Relaxed structures: P42/mnm MgF2(100) on Fm-3m KBr(100)

3 cells of MgF2(100) on 2 of KBr(100), with [010] along [011]; the film is strained by +1.9% and +0.9% in the plane and −1.3% along its normal. The learned potential PET-MAD placed the film on the substrate, for up to three pairs of terminations. DFT then relaxed up to 6 Å on each side of the interface, with the rest of the substrate held and the rest of the film rigid, and the same atoms of each slab alone.

The interface (12 Br, 48 F, 12 K and 24 Mg atoms), relaxed in r2SCAN+rVV10:
96
Lattice="4.6282 0 0 0 9.2563 0 0 0 50.4" pbc="T T F"
Br 0 4.626 6.938
Br 0 9.254 6.938
K 2.315 2.314 6.955
K 2.315 6.942 6.955
K 0.012 0.008 10.209
Br 2.309 2.313 10.22
K 0.012 4.636 10.209
Br 2.309 6.941 10.22
Br 0 0 13.49
K 2.314 2.314 13.49
Br 0 4.628 13.49
K 2.314 6.942 13.49
K 0 0 16.762
Br 2.314 2.314 16.762
K 0 4.628 16.762
Br 2.314 6.942 16.762
Br 4.594 4.608 19.96
Br 4.59 0.002 20.116
K 2.276 2.296 20.105
K 2.277 6.944 20.065
K 4.53 4.618 23.124
Br 2.26 6.835 23.382
K 4.51 9.19 23.453
Br 2.263 2.386 23.579
F 0.335 4.498 25.586
F 0.262 1.262 25.711
F 0.291 7.65 25.703
Mg 1.105 2.894 26.37
Mg 1.097 6.046 26.448
Mg 1.102 9.092 26.667
F 2.185 4.472 27.226
F 2.188 1.388 27.292
F 2.187 7.545 27.314
F 4.455 2.923 27.903
F 4.447 6.02 27.939
F 4.432 9.089 28.058
Mg 3.478 4.462 28.729
Mg 3.472 1.407 28.785
Mg 3.464 7.534 28.811
F 2.526 2.937 29.635
F 2.52 5.992 29.639
F 2.494 9.1 29.639
F 0.208 1.392 30.206
F 0.21 4.465 30.183
F 0.207 7.544 30.214
Mg 1.143 2.925 31.065
Mg 1.143 6.01 31.065
Mg 1.143 9.095 31.065
F 2.061 1.379 31.946
F 2.061 4.464 31.946
F 2.061 7.549 31.946
F 4.373 2.925 32.443
F 4.373 6.01 32.443
F 4.373 9.095 32.443
Mg 3.458 1.384 33.326
Mg 3.458 4.469 33.326
Mg 3.458 7.555 33.326
F 2.54 2.929 34.21
F 2.54 6.014 34.21
F 2.54 9.099 34.21
F 0.229 1.384 34.704
F 0.229 4.47 34.704
F 0.229 7.555 34.704
Mg 1.143 2.925 35.59
Mg 1.143 6.01 35.59
Mg 1.143 9.095 35.59
F 2.061 1.379 36.472
F 2.061 4.464 36.472
F 2.061 7.549 36.472
F 4.373 2.925 36.968
F 4.373 6.01 36.968
F 4.373 9.095 36.968
Mg 3.458 1.384 37.852
Mg 3.458 4.469 37.852
Mg 3.458 7.555 37.852
F 2.538 2.925 38.74
F 2.538 6.011 38.74
F 2.538 9.096 38.74
F 0.218 1.382 39.25
F 0.218 4.468 39.25
F 0.218 7.553 39.25
Mg 1.143 2.925 40.131
Mg 1.143 6.01 40.131
Mg 1.143 9.096 40.131
F 2.083 1.381 41.006
F 2.083 4.467 41.006
F 2.083 7.552 41.006
F 4.463 2.926 41.595
F 4.463 6.011 41.595
F 4.463 9.097 41.595
Mg 3.393 1.382 42.443
Mg 3.393 4.467 42.443
Mg 3.393 7.553 42.443
F 2.801 2.924 43.408
F 2.801 6.009 43.408
F 2.801 9.095 43.408

The strained slab of P42/mnm MgF2(100) alone (48 F and 24 Mg atoms), relaxed in r2SCAN+rVV10:
72
Lattice="4.6282 0 0 0 9.2563 0 0 0 32" pbc="T T F"
F 0.461 1.377 7.069
F 0.461 4.462 7.069
F 0.461 7.547 7.069
Mg 1.065 2.919 8.016
Mg 1.065 6.005 8.016
Mg 1.065 9.09 8.016
F 2.14 1.377 8.862
F 2.14 4.462 8.862
F 2.14 7.548 8.862
F 4.389 2.919 9.457
F 4.389 6.005 9.457
F 4.389 9.09 9.457
Mg 3.447 1.377 10.321
Mg 3.447 4.462 10.321
Mg 3.447 7.548 10.321
F 2.521 2.919 11.205
F 2.521 6.005 11.205
F 2.521 9.09 11.205
F 0.211 1.377 11.719
F 0.211 4.463 11.719
F 0.211 7.548 11.719
Mg 1.13 2.92 12.607
Mg 1.13 6.005 12.607
Mg 1.13 9.091 12.607
F 2.048 1.374 13.489
F 2.048 4.459 13.489
F 2.048 7.545 13.489
F 4.359 2.92 13.985
F 4.359 6.005 13.985
F 4.359 9.091 13.985
Mg 3.444 1.379 14.869
Mg 3.444 4.465 14.869
Mg 3.444 7.55 14.869
F 2.527 2.924 15.752
F 2.527 6.009 15.752
F 2.527 9.095 15.752
F 0.216 1.379 16.246
F 0.216 4.465 16.246
F 0.216 7.55 16.246
Mg 1.13 2.92 17.132
Mg 1.13 6.005 17.132
Mg 1.13 9.091 17.132
F 2.048 1.374 18.014
F 2.048 4.459 18.014
F 2.048 7.545 18.014
F 4.359 2.92 18.51
F 4.359 6.005 18.51
F 4.359 9.091 18.51
Mg 3.444 1.379 19.394
Mg 3.444 4.465 19.394
Mg 3.444 7.55 19.394
F 2.525 2.921 20.282
F 2.525 6.006 20.282
F 2.525 9.091 20.282
F 0.204 1.378 20.792
F 0.204 4.463 20.792
F 0.204 7.549 20.792
Mg 1.129 2.92 21.674
Mg 1.129 6.006 21.674
Mg 1.129 9.091 21.674
F 2.07 1.377 22.548
F 2.07 4.463 22.548
F 2.07 7.548 22.548
F 4.45 2.921 23.137
F 4.45 6.007 23.137
F 4.45 9.092 23.137
Mg 3.379 1.377 23.985
Mg 3.379 4.463 23.985
Mg 3.379 7.548 23.985
F 2.788 2.919 24.95
F 2.788 6.005 24.95
F 2.788 9.09 24.95
